Relaxed crystal structures

Th2CN (R-3m), relaxed in PBEsol:
{"group": "R-3m", "cell": {"a": 3.712, "c": 18.011}, "sites": [["Th", "6c", 0, 0, 0.2493], ["C", "3a", 0, 0, 0], ["N", "3b", 0, 0, 0.5]]}
